Relaxed structures: Ge/Si0.96875Ge0.03125 on Si0.3125Ge0.6875(110)

Each layer is strained to the substrate's lattice, and an alloy is one quasirandom cell.

Bulk Si0.96875Ge0.03125, strained in its (110) plane (Si0.96875Ge0.03125), relaxed in r2SCAN+rVV10:
{"group": "Pmm2", "cell": {"a": 7.603, "b": 7.894, "c": 11.164}, "sites": [["Ge", "1d", 0.5, 0.5, 0.6264], ["Si", "1a", 0, 0, 0.1262], ["Si", "1a", 0, 0, 0.626], ["Si", "1b", 0, 0.5, 0.1259], ["Si", "1b", 0, 0.5, 0.6257], ["Si", "1c", 0.5, 0, 0.126], ["Si", "1c", 0.5, 0, 0.6262], ["Si", "1d", 0.5, 0.5, 0.126], ["Si", "2e", 0.2494, 0, 0.9995], ["Si", "2e", 0.2499, 0, 0.499], ["Si", "2f", 0.247, 0.5, 0.4972], ["Si", "2f", 0.25, 0.5, 0.9989], ["Si", "2g", 0, 0.2496, 0.2485], ["Si", "2g", 0, 0.25, 0.7488], ["Si", "2h", 0.5, 0.2468, 0.7508], ["Si", "2h", 0.5, 0.25, 0.2489], ["Si", "4i", 0.2495, 0.2495, 0.8765], ["Si", "4i", 0.2496, 0.2497, 0.3756]]}

A superlattice of the two layers (66 Ge and 62 Si atoms), relaxed in r2SCAN:
128
Lattice="7.8941 0 0 0 11.164 0 0 0 31.2788" pbc="T T T"
Ge 0 0.033 0.974
Ge 3.947 0.023 0.966
Ge 1.969 4.159 0.972
Ge 5.926 4.159 0.972
Ge 0 5.604 0.967
Ge 3.947 5.581 1
Ge 1.968 9.756 0.972
Ge 5.926 9.756 0.972
Ge 0 1.384 3.008
Ge 3.947 1.383 2.999
Ge 1.972 2.801 3.004
Ge 5.922 2.801 3.004
Ge 0 6.965 2.998
Ge 3.947 6.966 3.009
Ge 1.973 8.385 2.998
Ge 5.921 8.385 2.998
Ge 0 0.005 5.019
Ge 3.947 0.007 5.015
Ge 1.974 4.179 5.018
Ge 5.92 4.179 5.018
Ge 0 5.591 5.016
Ge 3.947 5.592 5.024
Ge 1.974 9.758 5.017
Ge 5.92 9.758 5.017
Ge 0 1.387 7.031
Ge 3.947 1.387 7.03
Ge 1.973 2.798 7.031
Ge 5.921 2.798 7.031
Ge 0 6.969 7.031
Ge 3.947 6.97 7.036
Ge 1.974 8.38 7.031
Ge 5.92 8.38 7.031
Ge 0 0.008 9.046
Ge 3.947 0.008 9.045
Ge 1.973 4.177 9.046
Ge 5.921 4.177 9.046
Ge 0 5.589 9.045
Ge 3.947 5.589 9.048
Ge 1.973 9.76 9.046
Ge 5.921 9.76 9.045
Ge 0 1.386 11.061
Ge 3.947 1.386 11.061
Ge 1.973 2.799 11.06
Ge 5.921 2.799 11.06
Ge 0 6.968 11.061
Ge 3.947 6.968 11.06
Ge 1.974 8.381 11.061
Ge 5.921 8.381 11.061
Ge 0 0.011 13.078
Ge 3.947 0.011 13.078
Ge 1.974 4.173 13.078
Ge 5.921 4.173 13.078
Ge 0 5.593 13.078
Ge 3.947 5.592 13.076
Ge 1.973 9.756 13.078
Ge 5.921 9.756 13.078
Ge 0 1.373 15.107
Ge 3.947 1.374 15.109
Ge 1.973 2.811 15.108
Ge 5.921 2.811 15.108
Ge 0 6.956 15.108
Ge 3.947 6.956 15.103
Ge 1.974 8.392 15.107
Ge 5.92 8.392 15.107
Si 1.974 4.214 17.057
Si 5.92 4.214 17.057
Si 0 5.555 17.059
Si 3.947 5.556 17.052
Si 1.974 9.793 17.059
Si 5.92 9.793 17.059
Si 0 11.133 17.056
Si 3.947 11.135 17.06
Si 0 1.412 18.926
Si 3.947 1.411 18.934
Si 1.972 2.771 18.929
Si 5.922 2.771 18.929
Si 0 6.994 18.934
Si 3.947 6.993 18.925
Si 1.973 8.355 18.935
Si 5.921 8.355 18.935
Si 1.97 4.193 20.822
Si 5.924 4.193 20.822
Si 3.947 5.548 20.796
Si 0 5.57 20.826
Si 1.969 9.788 20.823
Si 5.925 9.788 20.823
Si 0 11.161 20.821
Si 3.947 11.153 20.828
Si 0 1.409 22.724
Si 3.947 1.408 22.725
Si 1.974 2.779 22.724
Si 5.92 2.779 22.724
Si 0 6.991 22.724
Ge 3.947 6.993 22.719
Si 1.948 8.383 22.724
Si 5.947 8.383 22.724
Si 1.971 4.194 24.625
Si 5.923 4.194 24.625
Si 0 5.571 24.623
Si 3.947 5.551 24.643
Si 1.97 9.786 24.626
Si 5.925 9.786 24.626
Si 0 11.158 24.626
Si 3.947 11.152 24.622
Si 0 1.41 26.519
Si 3.947 1.407 26.52
Si 1.97 2.774 26.519
Si 5.924 2.774 26.519
Si 0 6.99 26.519
Si 3.947 6.988 26.52
Si 1.973 8.36 26.52
Si 5.921 8.36 26.52
Si 1.971 4.198 28.411
Si 5.924 4.198 28.411
Si 3.947 5.546 28.392
Si 0 5.567 28.413
Si 1.969 9.791 28.41
Si 5.925 9.791 28.41
Si 3.947 11.148 28.414
Si 0 11.154 28.41
Si 0 1.423 30.292
Si 3.947 1.422 30.291
Si 1.974 2.765 30.291
Si 5.921 2.765 30.291
Si 0 7.005 30.292
Ge 3.947 7.009 30.296
Si 1.947 8.37 30.294
Si 5.947 8.37 30.294
